Relaxed structures: V2Se

In V2Se, one Se atom in 8 was replaced by Br, Te or I. All runs used one cell of 24 atoms, in which the atoms and the lattice relaxed.

V2Se (P4/nmm), relaxed in rVV10:
{"group": "P4/nmm", "origin": 2, "cell": {"a": 3.174, "c": 9.767}, "sites": [["Se", "2c", 0.25, 0.25, 0.3445], ["V", "2c", 0.25, 0.25, 0.0704], ["V", "2c", 0.25, 0.25, 0.7806]]}

V2Se (P4/nmm), relaxed in r2SCAN+rVV10:
{"group": "P4/nmm", "origin": 2, "cell": {"a": 3.138, "c": 9.592}, "sites": [["Se", "2c", 0.25, 0.25, 0.3448], ["V", "2c", 0.25, 0.25, 0.0713], ["V", "2c", 0.25, 0.25, 0.7774]]}

Br substituting for Se in V2Se (P4/nmm), 1 in 8, relaxed in r2SCAN+D3(BJ):
{"group": "I4mm", "cell": {"a": 6.263, "c": 19.147}, "sites": [["Br", "2a", 0, 0, 0.1789], ["Se", "2a", 0, 0, 0.6731], ["Se", "4b", 0, 0.5, 0.1707], ["Se", "8c", 0.2499, 0.2499, 0.3277], ["V", "2a", 0, 0, 0.0369], ["V", "2a", 0, 0, 0.3881], ["V", "2a", 0, 0, 0.5355], ["V", "2a", 0, 0, 0.8901], ["V", "4b", 0, 0.5, 0.035], ["V", "4b", 0, 0.5, 0.3887], ["V", "8c", 0.2481, 0.2481, 0.6101], ["V", "8c", 0.2496, 0.2496, 0.9644]]}

Br substituting for Se in V2Se (P4/nmm), 1 in 8, relaxed in rVV10:
{"group": "I4mm", "cell": {"a": 6.357, "c": 19.635}, "sites": [["Br", "2a", 0, 0, 0.179], ["Se", "2a", 0, 0, 0.6723], ["Se", "4b", 0, 0.5, 0.1696], ["Se", "8c", 0.25, 0.25, 0.8286], ["V", "2a", 0, 0, 0.0361], ["V", "2a", 0, 0, 0.3903], ["V", "2a", 0, 0, 0.535], ["V", "2a", 0, 0, 0.8922], ["V", "4b", 0, 0.5, 0.0343], ["V", "4b", 0, 0.5, 0.3908], ["V", "8c", 0.248, 0.248, 0.608], ["V", "8c", 0.2496, 0.2496, 0.9649]]}

Br substituting for Se in V2Se (P4/nmm), 1 in 8, relaxed in r2SCAN+rVV10:
{"group": "I4mm", "cell": {"a": 6.284, "c": 19.316}, "sites": [["Br", "2a", 0, 0, 0.178], ["Se", "2a", 0, 0, 0.672], ["Se", "4b", 0, 0.5, 0.1695], ["Se", "8c", 0.2499, 0.2499, 0.3288], ["V", "2a", 0, 0, 0.0368], ["V", "2a", 0, 0, 0.3888], ["V", "2a", 0, 0, 0.5353], ["V", "2a", 0, 0, 0.891], ["V", "4b", 0, 0.5, 0.0347], ["V", "4b", 0, 0.5, 0.3895], ["V", "8c", 0.2481, 0.2481, 0.6093], ["V", "8c", 0.2496, 0.2496, 0.9646]]}

Te substituting for Se in V2Se (P4/nmm), 1 in 8, relaxed in r2SCAN+D3(BJ):
{"group": "I4mm", "cell": {"a": 6.278, "c": 19.324}, "sites": [["Se", "2a", 0, 0, 0.6719], ["Se", "4b", 0, 0.5, 0.1683], ["Se", "8c", 0.2491, 0.2491, 0.8291], ["Te", "2a", 0, 0, 0.1852], ["V", "2a", 0, 0, 0.0365], ["V", "2a", 0, 0, 0.389], ["V", "2a", 0, 0, 0.5349], ["V", "2a", 0, 0, 0.8904], ["V", "4b", 0, 0.5, 0.0342], ["V", "4b", 0, 0.5, 0.3893], ["V", "8c", 0.2472, 0.2472, 0.6087], ["V", "8c", 0.2498, 0.2498, 0.9643]]}

Te substituting for Se in V2Se (P4/nmm), 1 in 8, relaxed in rVV10:
{"group": "I4mm", "cell": {"a": 6.369, "c": 19.865}, "sites": [["Se", "2a", 0, 0, 0.6706], ["Se", "4b", 0, 0.5, 0.1668], ["Se", "8c", 0.2493, 0.2493, 0.8304], ["Te", "2a", 0, 0, 0.1842], ["V", "2a", 0, 0, 0.0359], ["V", "2a", 0, 0, 0.3916], ["V", "2a", 0, 0, 0.5342], ["V", "2a", 0, 0, 0.8926], ["V", "4b", 0, 0.5, 0.0335], ["V", "4b", 0, 0.5, 0.3917], ["V", "8c", 0.2474, 0.2474, 0.6064], ["V", "8c", 0.2497, 0.2497, 0.9649]]}

Te substituting for Se in V2Se (P4/nmm), 1 in 8, relaxed in r2SCAN+rVV10:
{"group": "I4mm", "cell": {"a": 6.297, "c": 19.55}, "sites": [["Se", "2a", 0, 0, 0.6702], ["Se", "4b", 0, 0.5, 0.1665], ["Se", "8c", 0.2493, 0.2493, 0.8307], ["Te", "2a", 0, 0, 0.184], ["V", "2a", 0, 0, 0.0363], ["V", "2a", 0, 0, 0.39], ["V", "2a", 0, 0, 0.5345], ["V", "2a", 0, 0, 0.8916], ["V", "4b", 0, 0.5, 0.0338], ["V", "4b", 0, 0.5, 0.3904], ["V", "8c", 0.2473, 0.2473, 0.6076], ["V", "8c", 0.2498, 0.2498, 0.9646]]}

I substituting for Se in V2Se (P4/nmm), 1 in 8, relaxed in r2SCAN+D3(BJ):
{"group": "I4mm", "cell": {"a": 6.284, "c": 19.52}, "sites": [["I", "2a", 0, 0, 0.1883], ["Se", "2a", 0, 0, 0.6706], ["Se", "4b", 0, 0.5, 0.165], ["Se", "8c", 0.2492, 0.2492, 0.8307], ["V", "2a", 0, 0, 0.0368], ["V", "2a", 0, 0, 0.3901], ["V", "2a", 0, 0, 0.5346], ["V", "2a", 0, 0, 0.8923], ["V", "4b", 0, 0.5, 0.0333], ["V", "4b", 0, 0.5, 0.3904], ["V", "8c", 0.2473, 0.2473, 0.6072], ["V", "8c", 0.2496, 0.2496, 0.9646]]}

I substituting for Se in V2Se (P4/nmm), 1 in 8, relaxed in rVV10:
{"group": "I4mm", "cell": {"a": 6.374, "c": 20.066}, "sites": [["I", "2a", 0, 0, 0.1889], ["Se", "2a", 0, 0, 0.6692], ["Se", "4b", 0, 0.5, 0.1635], ["Se", "8c", 0.2493, 0.2493, 0.8319], ["V", "2a", 0, 0, 0.0359], ["V", "2a", 0, 0, 0.3924], ["V", "2a", 0, 0, 0.534], ["V", "2a", 0, 0, 0.8944], ["V", "4b", 0, 0.5, 0.0326], ["V", "4b", 0, 0.5, 0.3926], ["V", "8c", 0.2478, 0.2478, 0.6049], ["V", "8c", 0.2496, 0.2496, 0.9651]]}

I substituting for Se in V2Se (P4/nmm), 1 in 8, relaxed in r2SCAN+rVV10:
{"group": "I4mm", "cell": {"a": 6.302, "c": 19.747}, "sites": [["I", "2a", 0, 0, 0.1879], ["Se", "2a", 0, 0, 0.6688], ["Se", "4b", 0, 0.5, 0.1631], ["Se", "8c", 0.2495, 0.2495, 0.8323], ["V", "2a", 0, 0, 0.0367], ["V", "2a", 0, 0, 0.3909], ["V", "2a", 0, 0, 0.5342], ["V", "2a", 0, 0, 0.8936], ["V", "4b", 0, 0.5, 0.0329], ["V", "4b", 0, 0.5, 0.3915], ["V", "8c", 0.2476, 0.2476, 0.6061], ["V", "8c", 0.2496, 0.2496, 0.9649]]}
